Relaxed surfaces of LiTe2In3As2 (P-4m2)

Miller indices refer to the conventional cell with roughly a = 4.4 Å, c = 12.6 Å. A slab's termination, or an adsorbate's site, needn't be the most stable one. Unless it was free, the lattice is the bulk crystal's, which may come from another functional.

A (114) slab (10 As, 15 In, 5 Li and 10 Te atoms), relaxed in r2SCAN+rVV10:
40
Lattice="6.1755 0 0 0 17.683 0 0 0 23.4254" pbc="T T F"
Te 4.712 6.811 6.756
As 4.514 2.347 7.148
Te 4.552 11.554 7.056
As 4.507 15.876 7.227
Li 5.927 9.142 7.339
In 5.772 4.553 7.735
In 5.89 13.818 7.91
In 5.852 0.299 7.981
Li 3.344 6.978 9.101
Te 1.636 9.141 9.285
In 3.203 2.401 9.449
Te 1.718 4.778 9.513
In 3.186 11.436 9.502
In 3.208 15.798 9.547
As 1.676 13.624 9.605
As 1.656 0.254 9.669
Te 4.681 6.952 11.563
In 0.095 9.247 11.613
Li 0.137 4.743 11.713
As 4.716 11.416 11.669
In 0.072 13.584 11.713
In 0.095 0.239 11.813
As 4.716 15.753 11.756
Te 4.681 2.534 11.862
As 1.656 9.232 13.756
As 1.676 13.545 13.821
Te 1.718 4.708 13.913
In 3.208 11.371 13.879
In 3.186 15.733 13.923
In 3.203 7.084 13.976
Te 1.636 0.345 14.14
Li 3.344 2.508 14.325
In 5.852 9.187 15.445
In 5.89 13.35 15.515
In 5.772 4.933 15.691
Li 5.927 0.344 16.087
As 4.507 11.293 16.198
As 4.514 7.139 16.278
Te 4.552 15.615 16.37
Te 4.712 2.674 16.669

A (001) slab (8 As, 12 In, 4 Li and 8 Te atoms), relaxed in r2SCAN+rVV10 with the first 18 atoms held:
32
Lattice="6.1755 0 0 0 6.1755 0 0 0 39.6494" pbc="T T F"
In 0 0 13.497
In 3.088 3.088 13.497
As 1.544 1.544 14.991
As 4.632 4.632 14.991
In 3.088 0 16.485
In 0 3.088 16.485
Te 4.632 1.544 18.22
Te 1.544 4.632 18.22
Li 0 0 19.825
Li 3.088 3.088 19.825
Te 1.544 1.544 21.429
Te 4.632 4.632 21.429
In 3.088 0 23.165
In 0 3.088 23.165
As 4.632 1.544 24.659
As 1.544 4.632 24.659
In 0 0 26.152
In 3.088 3.088 26.152
Li 0 0 7.936
Te 1.722 1.722 8.76
Te 4.454 4.454 8.76
In 3.088 0 10.504
In 0 3.088 10.504
As 4.639 1.536 12.003
As 1.536 4.639 12.003
As 1.551 1.551 27.646
As 4.624 4.624 27.646
In 3.088 0 29.145
In 0 3.088 29.145
Te 4.81 1.366 30.89
Te 1.366 4.81 30.89
Li 3.088 3.088 31.713
